Relaxed structures from a DFT study of the Si adatom on Si-terminated C40 TaSi2(10-10)

They can include metastable forms and reference structures, such as a clean host or a free molecule. Learned potentials proposed many of the starting structures, and made any amorphous part.

A slab (Si90Ta36), relaxed in r2SCAN with the first 54 atoms held:
126
Lattice="14.3298 0 0 4.7766 13.1139 0 0 0 24" pbc="T T F"
Si 2.388 1.093 6.5
Si 7.165 1.093 6.5
Si 11.941 1.093 6.5
Si 7.165 7.65 6.5
Si 11.941 7.65 6.5
Si 16.718 7.65 6.5
Si 1.253 3.278 7.155
Si 6.03 3.278 7.155
Si 10.806 3.278 7.155
Si 3.523 5.464 7.155
Si 8.3 5.464 7.155
Si 13.076 5.464 7.155
Si 6.03 9.835 7.155
Si 10.806 9.835 7.155
Si 15.583 9.835 7.155
Si 8.3 12.021 7.155
Si 13.076 12.021 7.155
Si 17.853 12.021 7.155
Ta 4.777 1.093 7.811
Ta 9.553 1.093 7.811
Ta 14.33 1.093 7.811
Ta 4.777 7.65 7.811
Ta 9.553 7.65 7.811
Ta 14.33 7.65 7.811
Si 3.523 3.278 8.466
Si 8.3 3.278 8.466
Si 13.076 3.278 8.466
Si 6.03 5.464 8.466
Si 10.806 5.464 8.466
Si 15.583 5.464 8.466
Si 8.3 9.835 8.466
Si 13.076 9.835 8.466
Si 17.853 9.835 8.466
Si 6.03 12.021 8.466
Si 10.806 12.021 8.466
Si 15.583 12.021 8.466
Si 2.388 1.093 9.121
Si 7.165 1.093 9.121
Si 11.941 1.093 9.121
Si 7.165 7.65 9.121
Si 11.941 7.65 9.121
Si 16.718 7.65 9.121
Ta 1.194 3.278 9.879
Ta 5.971 3.278 9.879
Ta 10.747 3.278 9.879
Ta 3.583 5.464 9.879
Ta 8.359 5.464 9.879
Ta 13.136 5.464 9.879
Ta 5.971 9.835 9.879
Ta 10.747 9.835 9.879
Ta 15.524 9.835 9.879
Ta 8.359 12.021 9.879
Ta 13.136 12.021 9.879
Ta 17.912 12.021 9.879
Si 4.782 1.093 10.557
Si 9.558 1.093 10.557
Si 14.335 1.093 10.557
Si 4.782 7.65 10.557
Si 9.558 7.65 10.557
Si 14.335 7.65 10.557
Si 3.635 3.286 11.31
Si 8.412 3.286 11.31
Si 13.189 3.286 11.31
Si 5.922 5.446 11.313
Si 10.699 5.446 11.313
Si 15.476 5.446 11.313
Si 3.635 9.843 11.31
Si 8.412 9.843 11.31
Si 13.189 9.843 11.31
Si 5.922 12.003 11.313
Si 10.699 12.003 11.313
Si 15.476 12.003 11.313
Ta 2.377 1.097 11.956
Ta 7.154 1.097 11.956
Ta 11.931 1.097 11.956
Ta 7.154 7.654 11.956
Ta 11.931 7.654 11.956
Ta 16.707 7.654 11.956
Si 3.648 5.472 12.599
Si 8.424 5.472 12.599
Si 13.201 5.472 12.599
Si 8.424 12.029 12.599
Si 13.201 12.029 12.599
Si 17.978 12.029 12.599
Si 5.915 3.266 12.74
Si 10.692 3.266 12.74
Si 15.468 3.266 12.74
Si 5.915 9.823 12.74
Si 10.692 9.823 12.74
Si 15.468 9.823 12.74
Si 4.76 1.093 13.141
Si 9.537 1.093 13.141
Si 14.313 1.093 13.141
Si 4.76 7.65 13.141
Si 9.537 7.65 13.141
Si 14.313 7.65 13.141
Ta 3.55 3.262 14.002
Ta 8.327 3.262 14.002
Ta 13.104 3.262 14.002
Ta 6.011 5.511 13.984
Ta 10.788 5.511 13.984
Ta 15.565 5.511 13.984
Ta 8.327 9.819 14.002
Ta 13.104 9.819 14.002
Ta 17.88 9.819 14.002
Ta 6.011 12.068 13.984
Ta 10.788 12.068 13.984
Ta 15.564 12.068 13.984
Si 2.341 1.127 14.724
Si 7.117 1.127 14.724
Si 11.894 1.127 14.724
Si 7.117 7.684 14.724
Si 11.894 7.684 14.724
Si 16.671 7.684 14.724
Si 3.641 5.508 15.305
Si 8.418 5.508 15.305
Si 13.195 5.508 15.305
Si 8.418 12.065 15.305
Si 13.195 12.065 15.305
Si 17.971 12.065 15.305
Si 4.776 1.091 15.631
Si 9.553 1.091 15.631
Si 14.329 1.091 15.631
Si 4.776 7.648 15.631
Si 9.553 7.648 15.631
Si 14.329 7.648 15.631

A slab (Si91Ta36), relaxed in r2SCAN with the first 54 atoms held:
127
Lattice="14.3298 0 0 4.7766 13.1139 0 0 0 24" pbc="T T F"
Si 2.388 1.093 6.5
Si 7.165 1.093 6.5
Si 11.941 1.093 6.5
Si 7.165 7.65 6.5
Si 11.941 7.65 6.5
Si 16.718 7.65 6.5
Si 1.253 3.278 7.155
Si 6.03 3.278 7.155
Si 10.806 3.278 7.155
Si 3.523 5.464 7.155
Si 8.3 5.464 7.155
Si 13.076 5.464 7.155
Si 6.03 9.835 7.155
Si 10.806 9.835 7.155
Si 15.583 9.835 7.155
Si 8.3 12.021 7.155
Si 13.076 12.021 7.155
Si 17.853 12.021 7.155
Ta 4.777 1.093 7.811
Ta 9.553 1.093 7.811
Ta 14.33 1.093 7.811
Ta 4.777 7.65 7.811
Ta 9.553 7.65 7.811
Ta 14.33 7.65 7.811
Si 3.523 3.278 8.466
Si 8.3 3.278 8.466
Si 13.076 3.278 8.466
Si 6.03 5.464 8.466
Si 10.806 5.464 8.466
Si 15.583 5.464 8.466
Si 8.3 9.835 8.466
Si 13.076 9.835 8.466
Si 17.853 9.835 8.466
Si 6.03 12.021 8.466
Si 10.806 12.021 8.466
Si 15.583 12.021 8.466
Si 2.388 1.093 9.121
Si 7.165 1.093 9.121
Si 11.941 1.093 9.121
Si 7.165 7.65 9.121
Si 11.941 7.65 9.121
Si 16.718 7.65 9.121
Ta 1.194 3.278 9.879
Ta 5.971 3.278 9.879
Ta 10.747 3.278 9.879
Ta 3.583 5.464 9.879
Ta 8.359 5.464 9.879
Ta 13.136 5.464 9.879
Ta 5.971 9.835 9.879
Ta 10.747 9.835 9.879
Ta 15.524 9.835 9.879
Ta 8.359 12.021 9.879
Ta 13.136 12.021 9.879
Ta 17.912 12.021 9.879
Si 9.557 1.094 10.549
Si 4.778 1.09 10.602
Si 14.341 1.093 10.555
Si 9.553 7.65 10.556
Si 4.779 7.653 10.559
Si 14.335 7.651 10.552
Si 3.625 3.276 11.312
Si 8.415 3.285 11.309
Si 13.194 3.285 11.311
Si 10.691 5.447 11.309
Si 15.474 5.446 11.311
Si 5.927 5.457 11.31
Si 3.641 9.847 11.314
Si 8.411 9.837 11.307
Si 13.192 9.841 11.308
Si 5.926 12.003 11.311
Si 10.702 12.007 11.319
Si 15.477 12.006 11.31
Ta 7.161 1.102 11.93
Ta 16.705 7.657 11.945
Ta 2.379 1.082 11.972
Ta 11.928 1.103 11.951
Ta 11.932 7.645 11.956
Ta 7.159 7.655 11.957
Si 5.896 3.266 12.645
Si 8.412 5.45 12.607
Si 3.653 5.486 12.594
Si 13.222 5.476 12.594
Si 8.442 12.029 12.6
Si 13.198 12.032 12.598
Si 17.974 12.039 12.597
Si 10.696 3.266 12.746
Si 15.468 3.269 12.749
Si 5.917 9.832 12.736
Si 10.686 9.805 12.735
Si 15.475 9.833 12.737
Si 9.531 1.111 13.125
Si 14.316 1.104 13.132
Si 9.537 7.632 13.141
Si 4.758 7.652 13.148
Si 14.317 7.66 13.131
Si 4.762 1.075 13.257
Ta 3.583 3.321 14.033
Ta 13.104 3.267 14.004
Ta 6.005 5.464 14.022
Ta 10.819 5.509 13.977
Ta 15.558 5.534 13.981
Ta 8.31 9.805 13.979
Ta 13.111 9.815 13.999
Ta 17.885 9.832 14
Ta 10.8 12.018 13.99
Ta 6.009 12.087 13.978
Ta 15.555 12.089 13.981
Ta 8.277 3.26 14.053
Si 7.063 1.072 14.664
Si 11.888 1.145 14.733
Si 7.092 7.686 14.726
Si 11.9 7.686 14.713
Si 16.651 7.714 14.711
Si 2.512 1.09 14.82
Si 8.451 12.063 15.186
Si 5.781 3.075 15.344
Si 13.195 5.524 15.309
Si 3.58 5.592 15.325
Si 8.524 5.597 15.337
Si 13.208 12.032 15.323
Si 17.969 12.079 15.293
Si 9.506 1.076 15.618
Si 14.386 1.079 15.577
Si 14.324 7.666 15.624
Si 9.58 7.758 15.63
Si 4.766 7.673 15.65
Si 6.974 4.52 16.599

A slab (Si91Ta36), relaxed in r2SCAN with the first 54 atoms held:
127
Lattice="14.3298 0 0 4.7766 13.1139 0 0 0 24" pbc="T T F"
Si 2.388 1.093 6.5
Si 7.165 1.093 6.5
Si 11.941 1.093 6.5
Si 7.165 7.65 6.5
Si 11.941 7.65 6.5
Si 16.718 7.65 6.5
Si 1.253 3.278 7.155
Si 6.03 3.278 7.155
Si 10.806 3.278 7.155
Si 3.523 5.464 7.155
Si 8.3 5.464 7.155
Si 13.076 5.464 7.155
Si 6.03 9.835 7.155
Si 10.806 9.835 7.155
Si 15.583 9.835 7.155
Si 8.3 12.021 7.155
Si 13.076 12.021 7.155
Si 17.853 12.021 7.155
Ta 4.777 1.093 7.811
Ta 9.553 1.093 7.811
Ta 14.33 1.093 7.811
Ta 4.777 7.65 7.811
Ta 9.553 7.65 7.811
Ta 14.33 7.65 7.811
Si 3.523 3.278 8.466
Si 8.3 3.278 8.466
Si 13.076 3.278 8.466
Si 6.03 5.464 8.466
Si 10.806 5.464 8.466
Si 15.583 5.464 8.466
Si 8.3 9.835 8.466
Si 13.076 9.835 8.466
Si 17.853 9.835 8.466
Si 6.03 12.021 8.466
Si 10.806 12.021 8.466
Si 15.583 12.021 8.466
Si 2.388 1.093 9.121
Si 7.165 1.093 9.121
Si 11.941 1.093 9.121
Si 7.165 7.65 9.121
Si 11.941 7.65 9.121
Si 16.718 7.65 9.121
Ta 1.194 3.278 9.879
Ta 5.971 3.278 9.879
Ta 10.747 3.278 9.879
Ta 3.583 5.464 9.879
Ta 8.359 5.464 9.879
Ta 13.136 5.464 9.879
Ta 5.971 9.835 9.879
Ta 10.747 9.835 9.879
Ta 15.524 9.835 9.879
Ta 8.359 12.021 9.879
Ta 13.136 12.021 9.879
Ta 17.912 12.021 9.879
Si 4.787 1.091 10.549
Si 14.334 1.09 10.535
Si 9.559 1.093 10.552
Si 4.777 7.652 10.554
Si 9.557 7.652 10.552
Si 14.332 7.651 10.562
Si 3.647 3.286 11.306
Si 8.423 3.286 11.315
Si 13.181 3.282 11.307
Si 10.694 5.445 11.316
Si 5.921 5.453 11.311
Si 15.474 5.454 11.317
Si 3.633 9.839 11.308
Si 8.411 9.844 11.309
Si 13.189 9.842 11.313
Si 5.918 12.001 11.312
Si 10.699 12.005 11.314
Si 15.473 12 11.313
Ta 2.385 1.091 11.929
Ta 11.927 1.087 11.938
Ta 7.155 7.663 11.946
Ta 11.934 7.652 11.95
Ta 7.15 1.102 11.953
Ta 16.71 7.659 11.961
Si 15.479 3.258 12.65
Si 3.643 5.468 12.609
Si 8.418 5.478 12.596
Si 13.192 5.462 12.604
Si 8.418 12.025 12.603
Si 13.198 12.033 12.599
Si 17.966 12.022 12.604
Si 5.921 3.272 12.74
Si 10.695 9.827 12.742
Si 15.466 9.826 12.747
Si 10.705 3.267 12.755
Si 5.912 9.828 12.75
Si 4.761 1.106 13.13
Si 9.54 1.104 13.13
Si 14.313 1.088 13.057
Si 4.763 7.648 13.13
Si 9.534 7.657 13.127
Si 14.317 7.63 13.157
Ta 3.519 3.278 14.023
Ta 8.331 3.263 14.005
Ta 13.189 3.26 14.025
Ta 15.533 5.412 14.04
Ta 6.011 5.516 13.975
Ta 10.763 5.526 13.986
Ta 8.332 9.812 14.004
Ta 13.108 9.821 14.004
Ta 17.876 9.8 14.007
Ta 5.987 12.091 13.999
Ta 10.777 12.079 13.986
Ta 15.569 12.083 13.988
Si 2.391 1.101 14.648
Si 7.105 1.141 14.716
Si 11.904 1.149 14.736
Si 7.11 7.686 14.718
Si 11.874 7.7 14.71
Si 16.638 7.652 14.727
Si 8.407 5.516 15.306
Si 13.119 5.549 15.311
Si 3.694 5.558 15.314
Si 8.418 12.036 15.332
Si 17.927 12.043 15.335
Si 13.193 12.075 15.3
Si 14.329 1.075 15.519
Si 9.551 1.113 15.617
Si 4.771 7.708 15.616
Si 9.536 7.664 15.615
Si 4.762 1.054 15.657
Si 14.311 7.65 15.655
Si 1.189 3.174 15.753

A slab (Si91Ta36), relaxed in r2SCAN with the first 54 atoms held:
127
Lattice="14.3298 0 0 4.7766 13.1139 0 0 0 24" pbc="T T F"
Si 2.388 1.093 6.5
Si 7.165 1.093 6.5
Si 11.941 1.093 6.5
Si 7.165 7.65 6.5
Si 11.941 7.65 6.5
Si 16.718 7.65 6.5
Si 1.253 3.278 7.155
Si 6.03 3.278 7.155
Si 10.806 3.278 7.155
Si 3.523 5.464 7.155
Si 8.3 5.464 7.155
Si 13.076 5.464 7.155
Si 6.03 9.835 7.155
Si 10.806 9.835 7.155
Si 15.583 9.835 7.155
Si 8.3 12.021 7.155
Si 13.076 12.021 7.155
Si 17.853 12.021 7.155
Ta 4.777 1.093 7.811
Ta 9.553 1.093 7.811
Ta 14.33 1.093 7.811
Ta 4.777 7.65 7.811
Ta 9.553 7.65 7.811
Ta 14.33 7.65 7.811
Si 3.523 3.278 8.466
Si 8.3 3.278 8.466
Si 13.076 3.278 8.466
Si 6.03 5.464 8.466
Si 10.806 5.464 8.466
Si 15.583 5.464 8.466
Si 8.3 9.835 8.466
Si 13.076 9.835 8.466
Si 17.853 9.835 8.466
Si 6.03 12.021 8.466
Si 10.806 12.021 8.466
Si 15.583 12.021 8.466
Si 2.388 1.093 9.121
Si 7.165 1.093 9.121
Si 11.941 1.093 9.121
Si 7.165 7.65 9.121
Si 11.941 7.65 9.121
Si 16.718 7.65 9.121
Ta 1.194 3.278 9.879
Ta 5.971 3.278 9.879
Ta 10.747 3.278 9.879
Ta 3.583 5.464 9.879
Ta 8.359 5.464 9.879
Ta 13.136 5.464 9.879
Ta 5.971 9.835 9.879
Ta 10.747 9.835 9.879
Ta 15.524 9.835 9.879
Ta 8.359 12.021 9.879
Ta 13.136 12.021 9.879
Ta 17.912 12.021 9.879
Si 4.785 1.092 10.548
Si 14.329 1.093 10.549
Si 9.558 1.093 10.556
Si 4.78 7.653 10.554
Si 9.558 7.65 10.555
Si 14.333 7.65 10.556
Si 3.642 3.287 11.311
Si 8.417 3.286 11.311
Si 13.186 3.281 11.312
Si 5.924 5.45 11.309
Si 10.7 5.443 11.317
Si 15.477 5.448 11.309
Si 3.632 9.842 11.305
Si 8.41 9.843 11.309
Si 13.186 9.84 11.306
Si 5.906 12.007 11.322
Si 10.698 12.004 11.311
Si 15.475 12.005 11.312
Ta 2.387 1.095 11.924
Ta 7.153 1.099 11.953
Ta 11.934 1.088 11.967
Ta 7.152 7.659 11.956
Ta 11.93 7.651 11.954
Ta 16.705 7.653 11.955
Si 3.649 5.475 12.593
Si 8.424 5.476 12.598
Si 13.202 5.468 12.599
Si 8.431 12.032 12.593
Si 13.191 12.029 12.592
Si 17.976 12.021 12.625
Si 5.919 3.274 12.735
Si 15.478 3.265 12.725
Si 10.693 9.824 12.739
Si 15.461 9.819 12.724
Si 10.697 3.263 12.752
Si 5.905 9.836 12.751
Si 4.76 1.097 13.133
Si 9.532 1.091 13.144
Si 14.33 1.083 13.117
Si 4.759 7.643 13.135
Si 14.309 7.645 13.143
Si 9.537 7.652 13.139
Ta 13.123 3.245 14.017
Ta 3.566 3.285 13.994
Ta 8.327 3.263 13.999
Ta 6.007 5.518 13.988
Ta 10.785 5.514 13.983
Ta 15.566 5.505 13.978
Ta 8.33 9.824 13.992
Ta 13.102 9.818 13.995
Ta 17.862 9.8 13.986
Ta 15.561 12.049 13.974
Ta 10.79 12.071 13.984
Ta 6 12.074 14.065
Si 2.38 1.137 14.647
Si 7.11 1.137 14.721
Si 11.88 1.101 14.732
Si 7.117 7.694 14.72
Si 11.89 7.686 14.722
Si 16.658 7.679 14.724
Si 3.635 5.518 15.31
Si 8.415 5.512 15.302
Si 13.19 5.509 15.294
Si 8.406 12.069 15.295
Si 13.198 12.071 15.287
Si 17.828 11.987 15.456
Si 4.764 1.097 15.637
Si 9.55 1.102 15.629
Si 14.394 1.348 15.585
Si 14.326 7.635 15.64
Si 4.765 7.661 15.62
Si 9.55 7.658 15.629
Si 5.243 12.515 16.837

A slab (Si91Ta36), relaxed in r2SCAN with the first 54 atoms held:
127
Lattice="14.3298 0 0 4.7766 13.1139 0 0 0 24" pbc="T T F"
Si 2.388 1.093 6.5
Si 7.165 1.093 6.5
Si 11.941 1.093 6.5
Si 7.165 7.65 6.5
Si 11.941 7.65 6.5
Si 16.718 7.65 6.5
Si 1.253 3.278 7.155
Si 6.03 3.278 7.155
Si 10.806 3.278 7.155
Si 3.523 5.464 7.155
Si 8.3 5.464 7.155
Si 13.076 5.464 7.155
Si 6.03 9.835 7.155
Si 10.806 9.835 7.155
Si 15.583 9.835 7.155
Si 8.3 12.021 7.155
Si 13.076 12.021 7.155
Si 17.853 12.021 7.155
Ta 4.777 1.093 7.811
Ta 9.553 1.093 7.811
Ta 14.33 1.093 7.811
Ta 4.777 7.65 7.811
Ta 9.553 7.65 7.811
Ta 14.33 7.65 7.811
Si 3.523 3.278 8.466
Si 8.3 3.278 8.466
Si 13.076 3.278 8.466
Si 6.03 5.464 8.466
Si 10.806 5.464 8.466
Si 15.583 5.464 8.466
Si 8.3 9.835 8.466
Si 13.076 9.835 8.466
Si 17.853 9.835 8.466
Si 6.03 12.021 8.466
Si 10.806 12.021 8.466
Si 15.583 12.021 8.466
Si 2.388 1.093 9.121
Si 7.165 1.093 9.121
Si 11.941 1.093 9.121
Si 7.165 7.65 9.121
Si 11.941 7.65 9.121
Si 16.718 7.65 9.121
Ta 1.194 3.278 9.879
Ta 5.971 3.278 9.879
Ta 10.747 3.278 9.879
Ta 3.583 5.464 9.879
Ta 8.359 5.464 9.879
Ta 13.136 5.464 9.879
Ta 5.971 9.835 9.879
Ta 10.747 9.835 9.879
Ta 15.524 9.835 9.879
Ta 8.359 12.021 9.879
Ta 13.136 12.021 9.879
Ta 17.912 12.021 9.879
Si 9.562 1.09 10.549
Si 14.344 1.087 10.533
Si 9.55 7.653 10.549
Si 4.785 1.089 10.589
Si 4.773 7.657 10.556
Si 14.33 7.653 10.554
Si 3.638 3.276 11.306
Si 8.425 3.28 11.304
Si 13.189 3.281 11.31
Si 10.691 5.447 11.314
Si 5.918 5.471 11.292
Si 15.468 5.454 11.315
Si 3.637 9.842 11.315
Si 8.407 9.841 11.311
Si 13.191 9.843 11.311
Si 5.925 12.001 11.312
Si 10.7 12.007 11.325
Si 15.476 12.002 11.311
Ta 2.39 1.081 11.935
Ta 7.162 1.098 11.943
Ta 11.928 1.09 11.941
Ta 11.936 7.654 11.935
Ta 7.154 7.658 11.951
Ta 16.707 7.657 11.954
Si 5.898 3.27 12.6
Si 3.643 5.476 12.619
Si 8.409 5.46 12.601
Si 13.186 5.465 12.605
Si 8.439 12.032 12.613
Si 13.205 12.031 12.606
Si 17.973 12.031 12.607
Si 15.482 3.264 12.66
Si 10.691 9.806 12.737
Si 15.473 9.831 12.745
Si 10.721 3.266 12.758
Si 5.918 9.833 12.752
Si 14.322 1.099 13.043
Si 9.547 1.118 13.123
Si 4.759 7.649 13.132
Si 9.536 7.639 13.118
Si 14.314 7.635 13.135
Si 4.776 1.095 13.296
Ta 8.277 3.263 14.027
Ta 13.192 3.256 14.021
Ta 15.505 5.445 14.043
Ta 6.016 5.466 13.98
Ta 10.764 5.52 13.983
Ta 8.318 9.788 13.99
Ta 13.113 9.806 14.005
Ta 17.884 9.81 14.011
Ta 10.806 12.02 13.998
Ta 5.995 12.115 13.994
Ta 15.568 12.1 13.985
Ta 3.56 3.333 14.077
Si 2.532 1.086 14.717
Si 7.086 1.067 14.691
Si 7.09 7.67 14.739
Si 11.869 7.695 14.692
Si 16.623 7.675 14.712
Si 11.903 1.162 14.751
Si 5.837 3.092 15.174
Si 8.465 12.045 15.202
Si 13.108 5.546 15.316
Si 8.459 5.569 15.307
Si 13.227 12.027 15.327
Si 17.93 12.06 15.331
Si 3.626 5.636 15.363
Si 14.378 1.076 15.469
Si 9.53 1.087 15.62
Si 4.77 7.737 15.612
Si 9.543 7.72 15.611
Si 14.293 7.657 15.627
Si 1.195 3.2 15.744

A slab (Si91Ta36), relaxed in r2SCAN with the first 54 atoms held:
127
Lattice="14.3298 0 0 4.7766 13.1139 0 0 0 24" pbc="T T F"
Si 2.388 1.093 6.5
Si 7.165 1.093 6.5
Si 11.941 1.093 6.5
Si 7.165 7.65 6.5
Si 11.941 7.65 6.5
Si 16.718 7.65 6.5
Si 1.253 3.278 7.155
Si 6.03 3.278 7.155
Si 10.806 3.278 7.155
Si 3.523 5.464 7.155
Si 8.3 5.464 7.155
Si 13.076 5.464 7.155
Si 6.03 9.835 7.155
Si 10.806 9.835 7.155
Si 15.583 9.835 7.155
Si 8.3 12.021 7.155
Si 13.076 12.021 7.155
Si 17.853 12.021 7.155
Ta 4.777 1.093 7.811
Ta 9.553 1.093 7.811
Ta 14.33 1.093 7.811
Ta 4.777 7.65 7.811
Ta 9.553 7.65 7.811
Ta 14.33 7.65 7.811
Si 3.523 3.278 8.466
Si 8.3 3.278 8.466
Si 13.076 3.278 8.466
Si 6.03 5.464 8.466
Si 10.806 5.464 8.466
Si 15.583 5.464 8.466
Si 8.3 9.835 8.466
Si 13.076 9.835 8.466
Si 17.853 9.835 8.466
Si 6.03 12.021 8.466
Si 10.806 12.021 8.466
Si 15.583 12.021 8.466
Si 2.388 1.093 9.121
Si 7.165 1.093 9.121
Si 11.941 1.093 9.121
Si 7.165 7.65 9.121
Si 11.941 7.65 9.121
Si 16.718 7.65 9.121
Ta 1.194 3.278 9.879
Ta 5.971 3.278 9.879
Ta 10.747 3.278 9.879
Ta 3.583 5.464 9.879
Ta 8.359 5.464 9.879
Ta 13.136 5.464 9.879
Ta 5.971 9.835 9.879
Ta 10.747 9.835 9.879
Ta 15.524 9.835 9.879
Ta 8.359 12.021 9.879
Ta 13.136 12.021 9.879
Ta 17.912 12.021 9.879
Si 4.778 1.092 10.609
Si 9.559 1.092 10.552
Si 14.347 1.089 10.555
Si 4.771 7.653 10.586
Si 9.547 7.654 10.55
Si 14.337 7.651 10.553
Si 3.608 3.276 11.306
Si 8.422 3.279 11.3
Si 13.199 3.286 11.312
Si 5.916 5.466 11.284
Si 10.7 5.452 11.301
Si 15.474 5.454 11.305
Si 3.624 9.84 11.32
Si 8.406 9.841 11.316
Si 13.19 9.848 11.308
Si 5.934 12.002 11.319
Si 10.702 12.006 11.323
Si 15.472 12.007 11.307
Ta 11.93 7.662 11.935
Ta 2.382 1.081 11.985
Ta 7.161 1.096 11.958
Ta 11.931 1.101 11.951
Ta 16.714 7.642 12.003
Ta 7.154 7.653 11.96
Si 5.897 3.257 12.594
Si 3.648 5.46 12.626
Si 8.435 5.463 12.587
Si 13.179 5.479 12.6
Si 8.449 12.032 12.61
Si 13.206 12.032 12.604
Si 17.986 12.045 12.589
Si 10.708 3.272 12.735
Si 15.465 3.292 12.713
Si 10.689 9.81 12.735
Si 15.47 9.835 12.735
Si 5.905 9.817 12.772
Si 9.546 1.113 13.134
Si 14.32 1.117 13.128
Si 9.54 7.643 13.122
Si 14.301 7.679 13.138
Si 4.757 7.617 13.237
Si 4.78 1.076 13.306
Ta 3.594 3.321 14.009
Ta 8.288 3.279 14.004
Ta 13.106 3.269 14.004
Ta 6.065 5.416 13.96
Ta 10.785 5.514 13.969
Ta 15.505 5.544 14.002
Ta 8.315 9.798 13.991
Ta 13.107 9.817 14.006
Ta 17.852 9.88 13.994
Ta 10.815 12.019 13.998
Ta 6.011 12.091 13.98
Ta 15.572 12.087 13.976
Si 7.113 1.06 14.718
Si 11.886 1.156 14.736
Si 7.075 7.682 14.739
Si 11.887 7.687 14.716
Si 2.516 1.095 14.834
Si 16.811 7.636 14.807
Si 8.452 12.067 15.191
Si 5.845 3.062 15.289
Si 13.143 5.534 15.311
Si 8.486 5.554 15.295
Si 13.231 12.024 15.337
Si 17.976 12.106 15.309
Si 9.535 1.062 15.646
Si 14.382 1.107 15.565
Si 9.552 7.705 15.607
Si 14.32 7.672 15.586
Si 4.88 7.286 15.718
Si 2.591 4.8 15.891
Si 4.842 4.85 16.337

A slab (Si91Ta36), relaxed in r2SCAN with the first 54 atoms held:
127
Lattice="14.3298 0 0 4.7766 13.1139 0 0 0 24" pbc="T T F"
Si 2.388 1.093 6.5
Si 7.165 1.093 6.5
Si 11.941 1.093 6.5
Si 7.165 7.65 6.5
Si 11.941 7.65 6.5
Si 16.718 7.65 6.5
Si 1.253 3.278 7.155
Si 6.03 3.278 7.155
Si 10.806 3.278 7.155
Si 3.523 5.464 7.155
Si 8.3 5.464 7.155
Si 13.076 5.464 7.155
Si 6.03 9.835 7.155
Si 10.806 9.835 7.155
Si 15.583 9.835 7.155
Si 8.3 12.021 7.155
Si 13.076 12.021 7.155
Si 17.853 12.021 7.155
Ta 4.777 1.093 7.811
Ta 9.553 1.093 7.811
Ta 14.33 1.093 7.811
Ta 4.777 7.65 7.811
Ta 9.553 7.65 7.811
Ta 14.33 7.65 7.811
Si 3.523 3.278 8.466
Si 8.3 3.278 8.466
Si 13.076 3.278 8.466
Si 6.03 5.464 8.466
Si 10.806 5.464 8.466
Si 15.583 5.464 8.466
Si 8.3 9.835 8.466
Si 13.076 9.835 8.466
Si 17.853 9.835 8.466
Si 6.03 12.021 8.466
Si 10.806 12.021 8.466
Si 15.583 12.021 8.466
Si 2.388 1.093 9.121
Si 7.165 1.093 9.121
Si 11.941 1.093 9.121
Si 7.165 7.65 9.121
Si 11.941 7.65 9.121
Si 16.718 7.65 9.121
Ta 1.194 3.278 9.879
Ta 5.971 3.278 9.879
Ta 10.747 3.278 9.879
Ta 3.583 5.464 9.879
Ta 8.359 5.464 9.879
Ta 13.136 5.464 9.879
Ta 5.971 9.835 9.879
Ta 10.747 9.835 9.879
Ta 15.524 9.835 9.879
Ta 8.359 12.021 9.879
Ta 13.136 12.021 9.879
Ta 17.912 12.021 9.879
Si 9.547 7.652 10.548
Si 14.328 7.652 10.546
Si 4.782 1.089 10.601
Si 9.564 1.09 10.551
Si 14.346 1.09 10.556
Si 4.775 7.654 10.558
Si 3.632 3.274 11.302
Si 8.422 3.279 11.301
Si 13.195 3.282 11.312
Si 10.691 5.447 11.311
Si 5.912 5.466 11.302
Si 15.466 5.455 11.315
Si 3.638 9.844 11.315
Si 8.408 9.84 11.311
Si 13.192 9.844 11.308
Si 5.932 12.005 11.316
Si 10.703 12.004 11.321
Si 15.478 12.004 11.31
Ta 7.166 1.093 11.945
Ta 7.154 7.654 11.947
Ta 11.928 7.658 11.927
Ta 16.709 7.661 11.939
Ta 2.388 1.084 11.974
Ta 11.934 1.097 11.954
Si 5.91 3.266 12.601
Si 3.627 5.471 12.627
Si 8.409 5.458 12.603
Si 13.171 5.473 12.598
Si 8.448 12.029 12.608
Si 13.207 12.027 12.605
Si 17.985 12.034 12.6
Si 10.709 3.264 12.747
Si 15.46 3.283 12.695
Si 5.918 9.826 12.745
Si 10.688 9.803 12.734
Si 15.475 9.832 12.734
Si 9.548 1.106 13.128
Si 14.325 1.107 13.129
Si 4.757 7.638 13.137
Si 9.535 7.636 13.119
Si 14.308 7.652 13.119
Si 4.786 1.077 13.3
Ta 3.586 3.317 14.05
Ta 8.287 3.258 14.015
Ta 13.125 3.262 14.006
Ta 5.993 5.45 13.999
Ta 10.77 5.511 13.982
Ta 15.511 5.493 14.033
Ta 8.315 9.79 13.989
Ta 13.111 9.802 14.003
Ta 17.882 9.827 14.005
Ta 10.812 12.011 13.993
Ta 6.018 12.089 13.984
Ta 15.571 12.084 13.98
Si 7.097 1.057 14.697
Si 11.896 1.147 14.744
Si 7.092 7.661 14.733
Si 11.871 7.686 14.698
Si 16.652 7.681 14.68
Si 2.519 1.086 14.797
Si 5.85 3.083 15.176
Si 8.466 12.059 15.188
Si 13.137 5.532 15.293
Si 8.454 5.561 15.298
Si 13.226 12.019 15.325
Si 17.976 12.084 15.302
Si 3.569 5.601 15.507
Si 9.537 1.067 15.626
Si 14.381 1.096 15.578
Si 4.772 7.7 15.616
Si 9.545 7.711 15.612
Si 14.299 7.67 15.595
Si 1.992 3.981 16.149
